Relaxed surfaces of TlAgSiZnS4 (I-4)

Miller indices refer to the conventional cell with roughly a = 6.5 Å, c = 8.3 Å. A slab's termination, or an adsorbate's site, needn't be the most stable one. Unless it was free, the lattice is the bulk crystal's, which may come from another functional.

A (101) slab (3 Ag, 12 S, 3 Si, 3 Tl and 3 Zn atoms), relaxed in r2SCAN+rVV10 with the first 8 atoms held:
24
Lattice="6.1702 0 0 2.7754 5.5108 0 0 0 28.7702" pbc="T T F"
Tl 3.395 2.091 12.299
S 6.281 1.401 13.053
Ag 6.48 3.992 13.573
S 2.713 3.886 14.685
Si 0.62 0.382 14.848
S 2.718 0.342 15.182
Zn 3.705 2.282 16.122
S 5.881 1.408 16.472
Tl 8.72 5.288 7.222
S 5.566 5.039 7.954
Ag 3.122 1.719 9.169
S 5.728 1.828 9.412
Si 6.167 3.921 9.629
S 2.149 3.949 9.853
Zn 0.421 0.285 11.035
S 5.272 4.702 11.39
Tl 6.823 4.185 17.377
S 3.587 3.381 18.237
S 3.758 0.371 20.045
S 6.506 2.329 20.048
Si 4.382 2.409 19.962
Ag 1.316 0.159 20.498
Zn 7.828 4.121 20.609
S 3.581 3.514 21.626

A (100) slab (4 Ag, 16 S, 4 Si, 4 Tl and 4 Zn atoms), relaxed in r2SCAN+rVV10:
32
Lattice="6.4726 0 0 0 8.2764 0 0 0 26.8108" pbc="T T F"
S 1.376 2.949 7.306
S 5.054 5.13 7.334
Tl 0.001 0.217 8.178
Si 0.126 4.164 8.436
Zn 3.557 5.618 8.937
Ag 3.144 2.678 9.031
S 1.329 5.652 9.48
S 5.45 3.044 9.94
S 4.525 7.168 10.425
S 1.777 0.986 10.643
Ag 0.053 6.203 11.735
Zn 6.429 1.965 11.77
Si 3.237 8.198 11.773
Tl 3.15 4.124 11.914
S 4.5 1.193 12.922
S 2.163 6.942 13.12
S 1.074 2.804 13.691
S 5.209 5.331 13.889
Tl 0.086 8.262 14.897
Si 6.472 4.06 15.038
Zn 3.28 6.103 15.041
Ag 3.184 2.065 15.075
S 1.459 5.124 16.167
S 5.184 3.03 16.385
S 4.259 7.182 16.871
S 1.907 1.513 17.331
Ag 0.092 6.816 17.78
Zn 6.152 1.48 17.873
Si 3.11 0.026 18.375
Tl 3.235 4.355 18.633
S 4.654 0.992 19.476
S 1.86 7.087 19.505

A (101) slab (6 Ag, 24 S, 6 Si, 6 Tl and 6 Zn atoms), relaxed in r2SCAN+rVV10 with the first 18 atoms held:
48
Lattice="6.4726 0 0 0 10.5068 0 0 0 29.6957" pbc="T T F"
Tl 3.236 1.266 12.299
Tl 0 6.519 12.299
S 4.37 4.424 13.053
S 1.134 9.677 13.053
Ag 0 2.896 13.573
Ag 3.236 8.149 13.573
S 5.122 0.905 14.685
S 1.885 6.158 14.685
Si 3.236 4.526 14.848
Si 0 9.779 14.848
S 2.102 2.76 15.182
S 5.338 8.013 15.182
Zn 3.236 0.902 16.122
Zn 0 6.156 16.122
S 4.587 4.761 16.472
S 1.351 10.014 16.472
Tl 0 2.532 17.397
Tl 3.236 7.785 17.397
Tl 6.441 0.482 7.275
S 1.378 3.222 8.057
S 4.658 8.518 8.088
Ag 6.342 6.993 9.119
Ag 3.14 1.882 9.158
S 5.068 4.754 9.419
S 1.87 10.059 9.518
Si 0.112 3.284 9.703
Si 3.362 8.508 9.708
S 5.45 1.458 10.017
S 2.184 6.761 10.081
Zn 3.248 4.806 10.84
Zn 0.009 9.999 10.91
S 1.297 3.602 11.474
S 4.523 8.858 11.494
S 4.307 0.406 18.178
S 1.041 5.697 18.187
Ag 3.246 4.318 18.603
Ag 0.085 9.519 18.684
Si 3.326 0.576 20.05
S 2.083 2.371 20.06
Si 0.079 5.901 20.071
S 5.321 7.645 20.138
S 5.257 4.226 20.433
Zn 6.319 2.173 20.516
S 1.99 9.518 20.54
Zn 3.092 7.508 20.618
S 4.868 0.761 21.512
S 1.678 5.952 21.491
Tl 3.271 3.447 22.555

A (301) slab (6 Ag, 24 S, 6 Si, 6 Tl and 6 Zn atoms), relaxed in r2SCAN+rVV10 with the first 19 atoms held:
48
Lattice="6.4726 0 0 3.2363 12.8295 0 0 0 27.8417" pbc="T T F"
Tl 3.236 1.555 11.938
S 5.338 8.892 11.902
S 1.885 6.993 12.184
S 7.824 11.242 12.291
Ag 6.473 3.557 12.46
Si 3.236 5.56 12.982
Zn 6.473 7.562 13.504
S 4.37 12.762 13.463
S 2.102 4.072 13.99
Tl 3.236 9.564 14.026
S 5.122 2.172 14.271
S 4.587 6.421 14.378
Ag 6.473 11.566 14.548
Si 6.473 0.739 15.07
Zn 3.236 2.741 15.592
S 7.607 7.941 15.551
Tl 6.473 4.743 16.114
S 8.575 12.08 16.078
S 5.122 10.181 16.359
S 1.392 1.683 7.293
Tl 3.176 11.816 7.624
S 5.002 3.666 7.9
Si 6.583 2.498 8.719
Ag 3.148 0.886 8.885
S 7.747 9.598 9.26
Zn 3.503 3.784 9.578
Tl 6.472 6.579 9.671
S 5.519 0.918 9.813
S 5.089 11.682 10.03
S 1.278 3.668 10.125
Ag 3.096 8.9 10.795
Si 6.558 10.327 10.825
S 4.492 4.85 11.396
Zn 3.29 12.299 11.438
S 1.368 1.59 16.436
Ag 3.197 6.736 16.684
Si 6.494 8.734 17.208
Zn 3.02 10.27 17.2
S 4.328 3.086 17.606
S 5.178 7.418 18.217
Tl 3.193 0.111 18.375
S 1.967 5.478 18.633
S 7.942 9.451 18.575
Zn 6.238 5.672 19.223
Si 3.202 3.825 19.272
S 2.262 2.282 20.332
Ag 6.533 3.11 20.353
S 4.727 4.639 20.606

A (112) slab (4 Ag, 16 S, 4 Si, 4 Tl and 4 Zn atoms), relaxed in r2SCAN+rVV10 with the first 12 atoms held:
32
Lattice="6.1702 0 0 0 9.1536 0 0 0 26.6488" pbc="T T F"
Si 4.014 0 11.252
Ag 0.929 2.288 11.252
Tl 4.014 4.577 11.252
Zn 0.929 6.865 11.252
S 4.523 0.153 13.31
S 1.92 6.334 13.339
S 2.148 2.82 13.545
S 5.311 4.423 14.022
Tl 1.239 0 14.321
Zn 4.324 2.288 14.321
Si 1.239 4.577 14.321
Ag 4.324 6.865 14.321
S 1.702 6.272 7.354
S 5.075 4.396 7.479
S 1.757 2.632 7.806
Tl 0.317 8.872 8.042
Si 0.901 4.549 8.231
Zn 3.847 2.832 8.51
Ag 3.815 6.317 8.583
S 4.838 1.678 10.225
S 0.979 4.716 10.378
S 4.954 7.402 10.49
S 1.931 8.99 10.838
S 5.331 1.64 16.304
S 1.848 4.731 16.387
S 5.372 7.272 16.642
Zn 1.473 6.926 16.703
S 2.512 8.898 17.112
Si 4.634 9.129 17.474
Tl 4.885 4.189 17.651
Ag 1.022 0.339 18.852
S 4.913 0.35 19.497
